Relaxed structures from a DFT study of the reaction N-AlMeCl* + NH3 → N-AlCl(NH2)* + CH4 (co-reactant's ligand exchange; following N-H* + AlMe2Cl → N-AlMeCl* + CH4; the grafted Al is bonded to one N and two NH2 of the surface) on β-Si3N4(0001) with 6.0 NH2 and 6.0 NH per nm²

They can include metastable forms and reference structures, such as a clean host or a free molecule. Learned potentials proposed many of the starting structures, and made any amorphous part.

A slab (AlCClH50N70Si45), relaxed in r2SCAN+rVV10 with the first 60 atoms held:
168
Lattice="13.1581 0 0 -6.5791 11.3953 0 0 0 25" pbc="T T F"
H 10.907 0.976 6
H 6.859 1.361 6
H 1.971 1.461 6
H 4.328 4.775 6
H 0.28 5.159 6
H 8.55 5.26 6
H -2.251 8.573 6
H 6.859 8.958 6
H 1.971 9.058 6
H 4.546 1.866 6.36
H -0.657 2.727 6.36
H 9.269 3.005 6.359
H -2.033 5.664 6.36
H 5.922 6.525 6.36
H 2.689 6.803 6.359
H 4.546 9.463 6.36
H -0.657 10.323 6.36
H -3.89 10.602 6.359
N 8.772 0 7.197
Si 10.487 0.212 7.197
Si 7.731 1.379 7.197
Si 1.52 2.207 7.197
N -0.203 2.392 7.197
N 4.609 2.426 7.197
N 8.752 2.779 7.197
N 2.193 3.798 7.197
Si 3.908 4.011 7.197
Si 1.152 5.177 7.197
Si 8.099 6.006 7.197
N -1.97 6.225 7.197
N 6.376 6.191 7.197
N 2.173 6.577 7.197
N -4.386 7.597 7.197
Si -2.672 7.809 7.197
Si 7.731 8.975 7.197
Si 1.52 9.804 7.197
N -0.203 9.989 7.197
N 4.609 10.023 7.197
N -4.406 10.375 7.197
N 4.386 0 8.649
N 10.985 1.02 8.649
N 1.97 1.372 8.649
N 6.783 1.406 8.649
Si 5.059 1.591 8.649
Si -1.152 2.42 8.649
Si 9.251 3.586 8.649
N -2.193 3.799 8.649
N 4.406 4.818 8.649
N 0.203 5.205 8.649
N 8.549 5.171 8.649
Si -1.52 5.389 8.649
Si 5.427 6.218 8.649
Si 2.672 7.384 8.649
N 4.386 7.597 8.649
N -2.173 8.617 8.649
N 1.97 8.969 8.649
N 6.782 9.003 8.649
Si 5.059 9.188 8.649
Si -1.152 10.017 8.649
Si -3.908 11.183 8.649
N 8.773 0.001 10.117
Si 10.493 0.203 10.091
Si 7.743 1.392 10.096
Si 1.509 2.207 10.101
N -0.213 2.403 10.087
N 4.611 2.405 10.088
N 8.754 2.801 10.095
N 2.193 3.798 10.128
Si 3.914 3.998 10.109
Si 1.158 5.187 10.103
Si 8.084 6.011 10.102
N -1.961 6.215 10.095
N 6.356 6.192 10.104
N 2.184 6.59 10.098
N -4.389 7.602 10.13
Si -2.666 7.798 10.104
Si 7.73 8.987 10.101
Si 1.512 9.808 10.093
N -0.215 9.971 10.101
N 4.611 10.01 10.1
N -4.402 10.386 10.097
N 10.977 1.036 11.517
N 6.794 1.4 11.539
Si 5.076 1.547 11.525
Si -1.161 2.424 11.543
N 1.984 8.982 11.545
N 1.959 1.369 11.551
Si 9.242 3.616 11.556
N -2.194 3.811 11.649
N 4.405 4.791 11.573
N 0.219 5.236 11.562
N 8.536 5.193 11.559
Si -1.504 5.397 11.564
Si 5.407 6.201 11.566
Si 2.677 7.398 11.554
N -2.169 8.586 11.569
N 6.776 9.011 11.552
Si 5.051 9.219 11.594
Si -1.142 9.974 11.575
Si -3.912 11.189 11.561
N 4.388 7.604 11.671
N -2.185 11.355 11.651
N -0.142 2.428 12.914
N 4.566 2.392 12.89
N 8.719 2.769 12.94
N 6.413 6.201 12.947
Si 10.497 0.261 12.984
Si 7.713 1.391 13.006
Si 1.549 2.212 13.015
Si 3.918 3.95 13.033
Si 1.155 5.16 13.021
Si 8.104 6.001 13.033
N -2.027 6.254 12.951
N 2.179 6.539 12.954
Si -2.701 7.82 13.03
Si 7.704 8.955 12.992
Si 1.6 9.848 12.984
N -0.113 9.972 12.965
N 4.577 10.084 12.982
N -4.432 10.325 12.954
N 8.784 0.045 13.144
N 2.203 3.804 13.155
N 8.744 7.602 13.181
H 4.215 1.775 13.617
H 9.495 2.681 13.602
H -0.481 3.101 13.601
H -2.43 5.616 13.636
H 2.927 6.53 13.644
H -3.661 10.248 13.619
H -0.45 10.669 13.632
H 5.937 6.535 13.779
N 10.875 1.282 14.328
N 6.727 1.278 14.425
N 2.114 1.415 14.429
N 0.16 5.082 14.428
N -2.291 8.736 14.437
N 2.292 9.066 14.428
H 11.853 1.476 14.485
N 8.66 5.215 14.462
H 2.009 8.094 14.521
N 6.674 9.078 14.47
H 1.884 0.458 14.63
H 6.057 2.015 14.599
H 8.378 4.26 14.624
N 4.457 4.446 14.573
H -0.506 5.824 14.581
H -1.315 8.928 14.608
H 5.435 4.679 14.672
Al 4.548 9.285 14.66
H 6.854 10.02 14.818
H 3.916 5.101 15.112
H 10.439 0.988 15.189
H 7.064 8.453 15.183
H 7.254 1.067 15.262
H 2.264 1.978 15.251
H 0.644 4.831 15.279
H 8.572 5.792 15.289
H -2.769 8.437 15.277
H 1.969 9.554 15.259
Cl 4.438 7.264 15.627
C 4.566 10.375 16.326
H 5.325 11.164 16.35
H 3.614 10.862 16.573
H 6.588 7.166 16.97
N 7.568 7.431 17.045
H 4.777 9.705 17.166
H 8.042 6.672 17.522
H 7.6 8.223 17.678

A slab (AlCClH50N70Si45), relaxed in r2SCAN+rVV10 with the first 60 atoms held:
168
Lattice="13.1581 0 0 -6.5791 11.3953 0 0 0 25" pbc="T T F"
H 10.907 0.976 6
H 6.859 1.361 6
H 1.971 1.461 6
H 4.328 4.775 6
H 0.28 5.159 6
H 8.55 5.26 6
H -2.251 8.573 6
H 6.859 8.958 6
H 1.971 9.058 6
H 4.546 1.866 6.36
H -0.657 2.727 6.36
H 9.269 3.005 6.359
H -2.033 5.664 6.36
H 5.922 6.525 6.36
H 2.689 6.803 6.359
H 4.546 9.463 6.36
H -0.657 10.323 6.36
H -3.89 10.602 6.359
N 8.772 0 7.197
Si 10.487 0.212 7.197
Si 7.731 1.379 7.197
Si 1.52 2.207 7.197
N -0.203 2.392 7.197
N 4.609 2.426 7.197
N 8.752 2.779 7.197
N 2.193 3.798 7.197
Si 3.908 4.011 7.197
Si 1.152 5.177 7.197
Si 8.099 6.006 7.197
N -1.97 6.225 7.197
N 6.376 6.191 7.197
N 2.173 6.577 7.197
N -4.386 7.597 7.197
Si -2.672 7.809 7.197
Si 7.731 8.975 7.197
Si 1.52 9.804 7.197
N -0.203 9.989 7.197
N 4.609 10.023 7.197
N -4.406 10.375 7.197
N 4.386 0 8.649
N 10.985 1.02 8.649
N 1.97 1.372 8.649
N 6.783 1.406 8.649
Si 5.059 1.591 8.649
Si -1.152 2.42 8.649
Si 9.251 3.586 8.649
N -2.193 3.799 8.649
N 4.406 4.818 8.649
N 0.203 5.205 8.649
N 8.549 5.171 8.649
Si -1.52 5.389 8.649
Si 5.427 6.218 8.649
Si 2.672 7.384 8.649
N 4.386 7.597 8.649
N -2.173 8.617 8.649
N 1.97 8.969 8.649
N 6.782 9.003 8.649
Si 5.059 9.188 8.649
Si -1.152 10.017 8.649
Si -3.908 11.183 8.649
N 8.774 0 10.115
Si 10.494 0.202 10.09
Si 7.744 1.392 10.095
Si 1.51 2.207 10.102
N -0.212 2.405 10.086
N 4.609 2.405 10.088
N 8.753 2.802 10.095
N 2.193 3.798 10.129
Si 3.914 3.998 10.109
Si 1.158 5.186 10.103
Si 8.084 6.011 10.103
N -1.962 6.215 10.096
N 6.357 6.193 10.103
N 2.184 6.588 10.096
N -4.389 7.603 10.136
Si -2.667 7.798 10.104
Si 7.729 8.988 10.103
Si 1.511 9.807 10.093
N -0.216 9.972 10.1
N 4.613 10.01 10.101
N -4.402 10.386 10.098
N 10.98 1.037 11.514
N 6.793 1.399 11.536
Si 5.076 1.546 11.525
Si -1.161 2.426 11.542
Si 2.679 7.398 11.55
N 1.982 8.979 11.542
N 1.959 1.368 11.552
Si 9.241 3.616 11.556
N -2.195 3.812 11.649
N 4.408 4.79 11.573
N 0.219 5.238 11.562
N 8.535 5.195 11.561
Si -1.505 5.397 11.563
Si 5.408 6.202 11.564
N -2.17 8.586 11.571
N 6.776 9.013 11.557
Si 5.049 9.221 11.598
Si -1.141 9.975 11.576
Si -3.913 11.188 11.562
N 4.389 7.604 11.669
N -2.186 11.353 11.652
N -0.141 2.433 12.913
N 4.568 2.392 12.889
N 8.716 2.766 12.939
N 6.412 6.206 12.947
N 2.188 6.533 12.949
Si 10.494 0.264 12.98
Si 7.709 1.39 13.004
Si 1.55 2.213 13.014
Si 3.921 3.95 13.033
Si 1.159 5.159 13.018
Si 8.102 6.001 13.035
N -2.03 6.252 12.952
Si -2.7 7.821 13.032
Si 7.7 8.957 13.002
Si 1.606 9.848 12.982
N -0.108 9.972 12.964
N 4.56 10.083 12.98
N -4.434 10.325 12.956
N 8.782 0.047 13.138
N 2.206 3.803 13.155
N 8.744 7.602 13.206
H 4.231 1.776 13.622
H 9.497 2.668 13.595
H -0.479 3.104 13.602
H -2.432 5.61 13.634
H 2.943 6.513 13.631
H -3.667 10.26 13.627
H -0.441 10.674 13.629
H 5.929 6.536 13.777
N 10.873 1.29 14.321
N 6.722 1.269 14.418
N 2.112 1.413 14.43
N 0.169 5.09 14.431
N -2.265 8.741 14.432
N 2.295 9.058 14.421
H 11.852 1.48 14.479
N 8.653 5.187 14.452
H 2.032 8.075 14.453
N 6.651 9.075 14.461
H 1.846 0.466 14.637
H 6.074 2.014 14.633
H 8.383 4.222 14.576
N 4.463 4.444 14.573
H -0.495 5.837 14.573
H -1.285 8.95 14.562
H 5.443 4.667 14.671
Al 4.428 9.283 14.661
H 6.802 10.006 14.847
H 3.932 5.11 15.11
H 7.226 0.964 15.239
H 10.436 0.997 15.182
H 6.964 8.423 15.176
H 2.239 1.982 15.252
H 0.675 4.877 15.279
H 8.58 5.714 15.31
H -2.701 8.432 15.29
H 1.882 9.495 15.257
Cl 4.458 7.265 15.634
C 4.512 10.387 16.318
H 5.315 11.13 16.352
H 3.582 10.928 16.53
N 0.973 9.969 17.068
H 0.195 9.342 17.236
H 4.67 9.713 17.168
H 0.693 10.874 17.427
H 1.738 9.651 17.652

A slab (AlCClH50N70Si45), relaxed in r2SCAN+rVV10 with the first 60 atoms held:
168
Lattice="13.1581 0 0 -6.5791 11.3953 0 0 0 25" pbc="T T F"
H 10.907 0.976 6
H 6.859 1.361 6
H 1.971 1.461 6
H 4.328 4.775 6
H 0.28 5.159 6
H 8.55 5.26 6
H -2.251 8.573 6
H 6.859 8.958 6
H 1.971 9.058 6
H 4.546 1.866 6.36
H -0.657 2.727 6.36
H 9.268 3.005 6.359
H -2.033 5.664 6.36
H 5.922 6.525 6.36
H 2.69 6.803 6.359
H 4.546 9.463 6.36
H -0.657 10.323 6.36
H -3.89 10.602 6.359
N 8.772 0 7.197
Si 10.487 0.212 7.197
Si 7.731 1.378 7.197
Si 1.52 2.207 7.197
N -0.203 2.392 7.197
N 4.609 2.426 7.197
N 8.752 2.779 7.197
N 2.193 3.798 7.197
Si 3.908 4.011 7.197
Si 1.152 5.177 7.197
Si 8.099 6.006 7.197
N -1.97 6.225 7.197
N 6.376 6.19 7.197
N 2.173 6.577 7.197
N -4.386 7.597 7.197
Si -2.672 7.809 7.197
Si 7.731 8.975 7.197
Si 1.52 9.804 7.197
N -0.203 9.989 7.197
N 4.609 10.023 7.197
N -4.406 10.375 7.197
N 4.386 0 8.649
N 10.985 1.02 8.649
N 1.97 1.372 8.649
N 6.782 1.406 8.649
Si 5.059 1.591 8.649
Si -1.152 2.42 8.649
Si 9.251 3.586 8.649
N -2.193 3.798 8.649
N 4.406 4.818 8.649
N 0.203 5.205 8.649
N 8.549 5.171 8.649
Si -1.52 5.39 8.649
Si 5.427 6.218 8.649
Si 2.672 7.384 8.649
N 4.386 7.597 8.649
N -2.173 8.617 8.649
N 1.97 8.969 8.649
N 6.782 9.003 8.649
Si 5.059 9.188 8.649
Si -1.152 10.017 8.649
Si -3.908 11.183 8.649
N 8.773 0.001 10.117
Si 10.493 0.203 10.091
Si 7.743 1.392 10.096
Si 1.509 2.207 10.102
N -0.213 2.403 10.087
N 4.61 2.405 10.088
N 8.754 2.801 10.096
N 2.193 3.799 10.128
Si 3.914 3.998 10.109
Si 1.158 5.187 10.104
Si 8.084 6.011 10.103
N -1.962 6.214 10.096
N 6.356 6.192 10.104
N 2.184 6.59 10.098
N -4.389 7.602 10.131
Si -2.666 7.798 10.104
Si 7.73 8.987 10.101
Si 1.512 9.808 10.094
N -0.215 9.972 10.101
N 4.61 10.01 10.101
N -4.402 10.386 10.097
N 10.977 1.036 11.518
N 6.793 1.401 11.539
Si 5.075 1.547 11.525
Si -1.162 2.424 11.543
N 1.984 8.983 11.546
N 1.958 1.368 11.552
Si 9.242 3.616 11.557
N -2.194 3.811 11.649
N 4.405 4.791 11.574
N 0.219 5.236 11.562
N 8.535 5.194 11.559
Si -1.504 5.397 11.564
Si 5.407 6.201 11.566
Si 2.677 7.399 11.554
N -2.169 8.586 11.569
N 6.776 9.011 11.552
Si 5.051 9.219 11.594
Si -1.142 9.974 11.575
Si -3.913 11.189 11.561
N 4.388 7.604 11.672
N -2.186 11.354 11.651
N -0.143 2.428 12.916
N 4.563 2.391 12.889
N 8.718 2.769 12.941
N 6.413 6.201 12.948
Si 10.496 0.26 12.985
Si 7.711 1.393 13.006
Si 1.548 2.212 13.015
Si 3.917 3.95 13.033
Si 1.154 5.16 13.021
Si 8.105 6.001 13.033
N -2.026 6.254 12.952
N 2.178 6.54 12.955
Si -2.7 7.82 13.03
Si 7.705 8.954 12.991
Si 1.599 9.849 12.985
N -0.113 9.973 12.965
N 4.578 10.084 12.982
N -4.432 10.325 12.954
N 8.783 0.046 13.145
N 2.202 3.804 13.156
N 8.745 7.601 13.18
H 4.209 1.774 13.614
H 9.495 2.679 13.603
H -0.481 3.103 13.601
H -2.428 5.616 13.637
H 2.923 6.534 13.647
H -3.661 10.247 13.619
H -0.45 10.671 13.631
H 5.936 6.532 13.78
N 10.874 1.279 14.331
N 6.721 1.281 14.421
N 2.114 1.414 14.428
N 0.16 5.082 14.429
N -2.292 8.738 14.436
N 2.292 9.072 14.431
H 11.852 1.476 14.488
N 8.66 5.215 14.462
H 2.009 8.1 14.531
N 6.676 9.074 14.469
H 1.878 0.458 14.63
H 6.048 2.017 14.59
H 8.382 4.259 14.625
N 4.459 4.441 14.574
H -0.504 5.826 14.583
H -1.317 8.935 14.606
H 5.439 4.67 14.67
Al 4.554 9.285 14.66
H 6.857 10.015 14.822
H 3.922 5.099 15.112
H 10.44 0.981 15.192
H 7.064 8.447 15.183
H 7.243 1.074 15.262
H 2.259 1.979 15.251
H 0.646 4.832 15.279
H 8.578 5.791 15.29
H -2.77 8.444 15.277
H 1.969 9.565 15.26
Cl 4.43 7.263 15.622
C 4.596 10.368 16.33
H 5.344 11.168 16.342
H 3.643 10.838 16.605
H 6.593 7.074 16.928
N 7.542 7.421 17.04
H 4.837 9.695 17.16
H 8.057 6.714 17.554
H 7.474 8.222 17.659

A slab (AlClH46N70Si45), relaxed in r2SCAN+rVV10 with the first 60 atoms held:
163
Lattice="13.1581 0 0 -6.5791 11.3953 0 0 0 25" pbc="T T F"
H 10.907 0.976 6
H 6.859 1.361 6
H 1.971 1.461 6
H 4.328 4.775 6
H 0.28 5.159 6
H 8.55 5.26 6
H -2.251 8.573 6
H 6.859 8.958 6
H 1.971 9.058 6
H 4.546 1.866 6.36
H -0.657 2.727 6.36
H 9.269 3.005 6.359
H -2.033 5.664 6.36
H 5.922 6.525 6.36
H 2.689 6.803 6.359
H 4.546 9.463 6.36
H -0.657 10.323 6.36
H -3.89 10.602 6.359
N 8.772 0 7.197
Si 10.487 0.212 7.197
Si 7.731 1.379 7.197
Si 1.52 2.207 7.197
N -0.203 2.392 7.197
N 4.609 2.426 7.197
N 8.752 2.779 7.197
N 2.193 3.798 7.197
Si 3.908 4.011 7.197
Si 1.152 5.177 7.197
Si 8.099 6.006 7.197
N -1.97 6.225 7.197
N 6.376 6.191 7.197
N 2.173 6.577 7.197
N -4.386 7.597 7.197
Si -2.672 7.809 7.197
Si 7.731 8.975 7.197
Si 1.52 9.804 7.197
N -0.203 9.989 7.197
N 4.609 10.023 7.197
N -4.406 10.375 7.197
N 4.386 0 8.649
N 10.985 1.02 8.649
N 1.97 1.372 8.649
N 6.783 1.406 8.649
Si 5.059 1.591 8.649
Si -1.152 2.42 8.649
Si 9.251 3.586 8.649
N -2.193 3.799 8.649
N 4.406 4.818 8.649
N 0.203 5.205 8.649
N 8.549 5.171 8.649
Si -1.52 5.389 8.649
Si 5.427 6.218 8.649
Si 2.672 7.384 8.649
N 4.386 7.597 8.649
N -2.173 8.617 8.649
N 1.97 8.969 8.649
N 6.782 9.003 8.649
Si 5.059 9.188 8.649
Si -1.152 10.017 8.649
Si -3.908 11.183 8.649
N 8.773 0.001 10.114
Si 10.492 0.203 10.091
Si 7.742 1.392 10.096
Si 1.509 2.206 10.102
N -0.212 2.404 10.087
N 4.61 2.405 10.088
N 8.754 2.801 10.095
N 2.193 3.798 10.127
Si 3.914 3.998 10.109
Si 1.159 5.186 10.103
Si 8.084 6.01 10.103
N -1.961 6.215 10.095
N 6.357 6.194 10.104
N 2.185 6.589 10.097
N -4.388 7.601 10.134
Si -2.666 7.798 10.104
Si 7.731 8.987 10.1
Si 1.511 9.808 10.092
N -0.216 9.973 10.101
N 4.612 10.01 10.1
N -4.401 10.386 10.098
N 10.979 1.038 11.516
N 6.792 1.399 11.538
Si 5.074 1.549 11.528
Si -1.161 2.425 11.542
N 1.983 8.98 11.541
N 1.956 1.368 11.554
Si 9.243 3.613 11.556
N -2.194 3.811 11.647
N 4.404 4.793 11.572
N 0.219 5.236 11.56
N 8.536 5.192 11.559
Si -1.503 5.395 11.561
Si 5.407 6.202 11.566
Si 2.677 7.398 11.553
N -2.169 8.586 11.57
N 6.778 9.007 11.551
Si 5.052 9.221 11.594
Si -1.142 9.976 11.575
Si -3.915 11.188 11.564
N 4.388 7.605 11.676
N -2.187 11.356 11.656
N -0.146 2.429 12.917
N 4.566 2.398 12.893
N 8.722 2.762 12.938
N 6.415 6.203 12.947
Si 10.497 0.264 12.983
Si 7.712 1.387 13.004
Si 1.546 2.214 13.016
Si 3.916 3.956 13.034
Si 1.154 5.161 13.021
Si 8.106 5.995 13.034
N -2.025 6.251 12.95
N 2.175 6.54 12.953
Si -2.696 7.818 13.031
Si 7.706 8.947 12.991
Si 1.602 9.846 12.98
N -0.111 9.973 12.965
N 4.577 10.088 12.978
N -4.436 10.32 12.957
N 8.784 0.041 13.133
N 2.2 3.805 13.153
N 8.749 7.595 13.197
H 4.212 1.78 13.618
H 9.498 2.664 13.599
H -0.482 3.107 13.6
H -2.426 5.61 13.633
H -3.665 10.247 13.623
H -0.44 10.679 13.627
H 2.913 6.543 13.653
H 5.927 6.502 13.784
N 10.858 1.274 14.34
N 6.726 1.272 14.42
N 2.11 1.414 14.429
N 0.16 5.083 14.429
N 8.657 5.184 14.449
N -2.271 8.74 14.429
N 2.305 9.061 14.418
H 11.83 1.496 14.498
N 6.653 9.042 14.451
H 1.869 0.46 14.631
H 6.055 2.007 14.596
H 8.393 4.219 14.583
N 4.452 4.466 14.569
H -0.5 5.83 14.586
H 1.98 8.109 14.558
H -1.293 8.953 14.565
Al 4.493 9.259 14.635
H 5.437 4.655 14.688
H 6.825 9.952 14.875
H 3.928 5.135 15.108
H 6.95 8.36 15.144
H 10.426 0.917 15.184
H 2.068 9.603 15.247
H 7.248 1.055 15.259
H 2.266 1.977 15.251
H 0.649 4.833 15.278
H 8.618 5.712 15.309
H -2.704 8.434 15.289
Cl 4.458 7.294 15.686
N 4.429 10.336 16.122
H 5.025 11.14 16.249
H 4.425 9.827 16.997

A slab (AlClH46N70Si45), relaxed in r2SCAN+rVV10 with the first 60 atoms held:
163
Lattice="13.1581 0 0 -6.5791 11.3953 0 0 0 25" pbc="T T F"
H 10.907 0.976 6
H 6.859 1.361 6
H 1.971 1.461 6
H 4.328 4.775 6
H 0.28 5.159 6
H 8.55 5.26 6
H -2.251 8.573 6
H 6.859 8.958 6
H 1.971 9.058 6
H 4.546 1.866 6.36
H -0.657 2.727 6.36
H 9.269 3.005 6.359
H -2.033 5.664 6.36
H 5.922 6.525 6.36
H 2.689 6.803 6.359
H 4.546 9.463 6.36
H -0.657 10.323 6.36
H -3.89 10.602 6.359
N 8.772 0 7.197
Si 10.487 0.212 7.197
Si 7.731 1.379 7.197
Si 1.52 2.207 7.197
N -0.203 2.392 7.197
N 4.609 2.426 7.197
N 8.752 2.779 7.197
N 2.193 3.798 7.197
Si 3.908 4.011 7.197
Si 1.152 5.177 7.197
Si 8.099 6.006 7.197
N -1.97 6.225 7.197
N 6.376 6.191 7.197
N 2.173 6.577 7.197
N -4.386 7.597 7.197
Si -2.672 7.809 7.197
Si 7.731 8.975 7.197
Si 1.52 9.804 7.197
N -0.203 9.989 7.197
N 4.609 10.023 7.197
N -4.406 10.375 7.197
N 4.386 0 8.649
N 10.985 1.02 8.649
N 1.97 1.372 8.649
N 6.783 1.406 8.649
Si 5.059 1.591 8.649
Si -1.152 2.42 8.649
Si 9.251 3.586 8.649
N -2.193 3.799 8.649
N 4.406 4.818 8.649
N 0.203 5.205 8.649
N 8.549 5.171 8.649
Si -1.52 5.389 8.649
Si 5.427 6.218 8.649
Si 2.672 7.384 8.649
N 4.386 7.597 8.649
N -2.173 8.617 8.649
N 1.97 8.969 8.649
N 6.782 9.003 8.649
Si 5.059 9.188 8.649
Si -1.152 10.017 8.649
Si -3.908 11.183 8.649
N 8.774 0.001 10.121
Si 10.496 0.204 10.095
Si 7.744 1.393 10.098
Si 1.51 2.207 10.1
N -0.211 2.405 10.082
N 4.612 2.405 10.089
N 8.755 2.802 10.097
N 2.193 3.799 10.13
Si 3.915 3.997 10.109
Si 1.158 5.187 10.102
Si 8.084 6.009 10.105
N -1.962 6.217 10.094
N 6.358 6.192 10.103
N 2.186 6.587 10.094
N 8.768 7.602 10.138
Si -2.668 7.799 10.104
Si 7.728 8.988 10.104
Si 1.511 9.808 10.092
N -0.216 9.972 10.1
N 4.61 10.01 10.099
N -4.402 10.386 10.097
N 10.988 1.035 11.523
N 1.959 1.369 11.55
N 6.797 1.402 11.544
Si 5.079 1.547 11.527
Si -1.159 2.431 11.535
Si 2.679 7.395 11.547
N 1.978 8.974 11.539
Si 9.246 3.615 11.56
N -2.192 3.816 11.644
N 4.41 4.787 11.573
N 0.22 5.248 11.561
N 8.533 5.193 11.565
Si -1.505 5.402 11.562
Si 5.409 6.198 11.564
N -2.173 8.588 11.571
N 6.773 9.016 11.557
Si 5.045 9.216 11.592
Si -1.143 9.975 11.575
Si -3.911 11.19 11.561
N 4.389 7.599 11.665
N -2.185 11.356 11.651
N 4.563 2.39 12.891
N -0.13 2.472 12.897
N 8.742 2.752 12.943
N 6.41 6.204 12.947
N -2.04 6.257 12.948
Si 10.504 0.259 12.994
Si 7.719 1.387 13.012
Si 1.556 2.219 13.009
Si 3.924 3.951 13.036
Si 1.16 5.162 13.018
Si 8.1 6.003 13.039
N 2.193 6.533 12.951
Si -2.709 7.826 13.034
Si 7.694 8.968 13.005
Si 1.602 9.846 12.975
N -0.11 9.977 12.963
N 4.542 10.063 12.974
N -4.433 10.327 12.953
N 8.787 0.037 13.154
N 2.209 3.809 13.157
N 8.733 7.608 13.213
H 4.209 1.773 13.618
H 9.513 2.651 13.61
H -0.448 3.178 13.563
H -2.443 5.614 13.629
H 2.961 6.493 13.617
H -3.67 10.266 13.629
H -0.438 10.686 13.623
H 5.928 6.529 13.78
H 11.905 1.574 14.246
N 10.945 1.258 14.329
N 6.724 1.285 14.423
N 2.11 1.41 14.422
N 0.158 5.089 14.417
N 8.656 5.186 14.449
H 2.002 8.037 14.43
N -2.272 8.745 14.43
N 2.286 9.015 14.403
N 6.635 9.114 14.463
H 1.821 0.468 14.621
H 6.047 2.019 14.577
H 8.405 4.216 14.57
N 4.459 4.453 14.572
H -0.519 5.822 14.567
H -1.294 8.957 14.559
Al 4.452 9.235 14.633
H 5.435 4.683 14.689
H 6.743 10.068 14.811
H 3.909 5.085 15.128
H 10.887 0.761 15.214
H 6.983 8.506 15.201
H 7.252 1.108 15.268
H 2.197 1.976 15.253
H 0.616 4.816 15.274
H 8.599 5.705 15.313
H -2.704 8.443 15.292
H 1.939 9.45 15.254
Cl 4.537 7.256 15.643
N 4.45 10.332 16.118
H 3.587 10.777 16.409
H 4.795 9.867 16.95

A slab (AlClH46N70Si45), relaxed in r2SCAN+rVV10 with the first 60 atoms held:
163
Lattice="13.1581 0 0 -6.5791 11.3953 0 0 0 25" pbc="T T F"
H 10.907 0.976 6
H 6.859 1.361 6
H 1.971 1.461 6
H 4.328 4.775 6
H 0.28 5.159 6
H 8.55 5.26 6
H -2.251 8.573 6
H 6.859 8.958 6
H 1.971 9.058 6
H 4.546 1.866 6.36
H -0.657 2.727 6.36
H 9.269 3.005 6.359
H -2.033 5.664 6.36
H 5.922 6.525 6.36
H 2.689 6.803 6.359
H 4.546 9.463 6.36
H -0.657 10.323 6.36
H -3.89 10.602 6.359
N 8.772 0 7.197
Si 10.487 0.212 7.197
Si 7.731 1.379 7.197
Si 1.52 2.207 7.197
N -0.203 2.392 7.197
N 4.609 2.426 7.197
N 8.752 2.779 7.197
N 2.193 3.798 7.197
Si 3.908 4.011 7.197
Si 1.152 5.177 7.197
Si 8.099 6.006 7.197
N -1.97 6.225 7.197
N 6.376 6.191 7.197
N 2.173 6.577 7.197
N -4.386 7.597 7.197
Si -2.672 7.809 7.197
Si 7.731 8.975 7.197
Si 1.52 9.804 7.197
N -0.203 9.989 7.197
N 4.609 10.023 7.197
N -4.406 10.375 7.197
N 4.386 0 8.649
N 10.985 1.02 8.649
N 1.97 1.372 8.649
N 6.783 1.406 8.649
Si 5.059 1.591 8.649
Si -1.152 2.42 8.649
Si 9.251 3.586 8.649
N -2.193 3.799 8.649
N 4.406 4.818 8.649
N 0.203 5.205 8.649
N 8.549 5.171 8.649
Si -1.52 5.389 8.649
Si 5.427 6.218 8.649
Si 2.672 7.384 8.649
N 4.386 7.597 8.649
N -2.173 8.617 8.649
N 1.97 8.969 8.649
N 6.782 9.003 8.649
Si 5.059 9.188 8.649
Si -1.152 10.017 8.649
Si -3.908 11.183 8.649
N 8.772 0.001 10.115
Si 10.492 0.203 10.091
Si 7.742 1.392 10.096
Si 1.51 2.206 10.102
N -0.212 2.404 10.087
N 4.61 2.405 10.089
N 8.754 2.801 10.095
N 2.193 3.798 10.128
Si 3.914 3.998 10.109
Si 1.159 5.186 10.103
Si 8.084 6.01 10.103
N -1.96 6.215 10.095
N 6.357 6.193 10.104
N 2.185 6.589 10.098
N -4.388 7.601 10.134
Si -2.666 7.798 10.104
Si 7.731 8.986 10.1
Si 1.511 9.808 10.092
N -0.216 9.972 10.101
N 4.612 10.011 10.1
N -4.401 10.386 10.098
N 10.977 1.038 11.516
N 6.791 1.399 11.538
Si 5.074 1.549 11.528
Si -1.161 2.424 11.542
N 1.983 8.98 11.541
N 1.957 1.368 11.553
Si 9.243 3.613 11.556
N -2.194 3.811 11.648
N 4.404 4.793 11.572
N 0.219 5.235 11.56
N 8.537 5.192 11.559
Si -1.503 5.395 11.562
Si 5.407 6.202 11.566
Si 2.677 7.398 11.553
N -2.169 8.587 11.57
N 6.778 9.006 11.55
Si 5.052 9.221 11.593
Si -1.143 9.976 11.576
Si -3.915 11.188 11.565
N 4.388 7.605 11.676
N -2.188 11.356 11.656
N -0.146 2.427 12.918
N 4.567 2.398 12.894
N 8.72 2.762 12.938
N 6.416 6.202 12.947
Si 10.496 0.264 12.983
Si 7.712 1.387 13.004
Si 1.546 2.213 13.016
Si 3.916 3.957 13.034
Si 1.154 5.161 13.021
Si 8.106 5.995 13.034
N -2.024 6.252 12.95
N 2.175 6.541 12.953
Si -2.695 7.818 13.031
Si 7.706 8.946 12.99
Si 1.602 9.846 12.98
N -0.111 9.972 12.965
N 4.579 10.089 12.978
N -4.439 10.321 12.958
N 8.784 0.042 13.133
N 2.2 3.805 13.152
N 8.75 7.595 13.196
H 4.213 1.78 13.619
H 9.497 2.665 13.599
H -0.484 3.102 13.603
H -2.422 5.61 13.634
H -3.669 10.251 13.626
H -0.44 10.678 13.627
H 2.912 6.546 13.655
H 5.926 6.494 13.786
N 10.856 1.275 14.34
N 6.726 1.271 14.421
N 2.112 1.416 14.43
N 0.161 5.083 14.43
N -2.271 8.739 14.43
N 2.305 9.062 14.417
H 11.828 1.493 14.505
N 8.657 5.185 14.45
N 6.652 9.037 14.451
H 1.862 0.466 14.64
H 6.057 2.005 14.601
H 8.393 4.222 14.59
N 4.452 4.465 14.57
H -0.497 5.832 14.587
H 1.98 8.11 14.559
H -1.294 8.952 14.568
Al 4.498 9.26 14.634
H 5.439 4.643 14.689
H 6.832 9.941 14.886
H 3.936 5.143 15.105
H 6.944 8.346 15.138
H 10.417 0.922 15.182
H 2.267 1.983 15.249
H 2.071 9.604 15.247
H 7.247 1.046 15.258
H 0.652 4.835 15.278
H 8.629 5.718 15.307
H -2.706 8.431 15.288
Cl 4.453 7.295 15.689
N 4.436 10.336 16.122
H 5.026 11.144 16.244
H 4.441 9.827 16.998
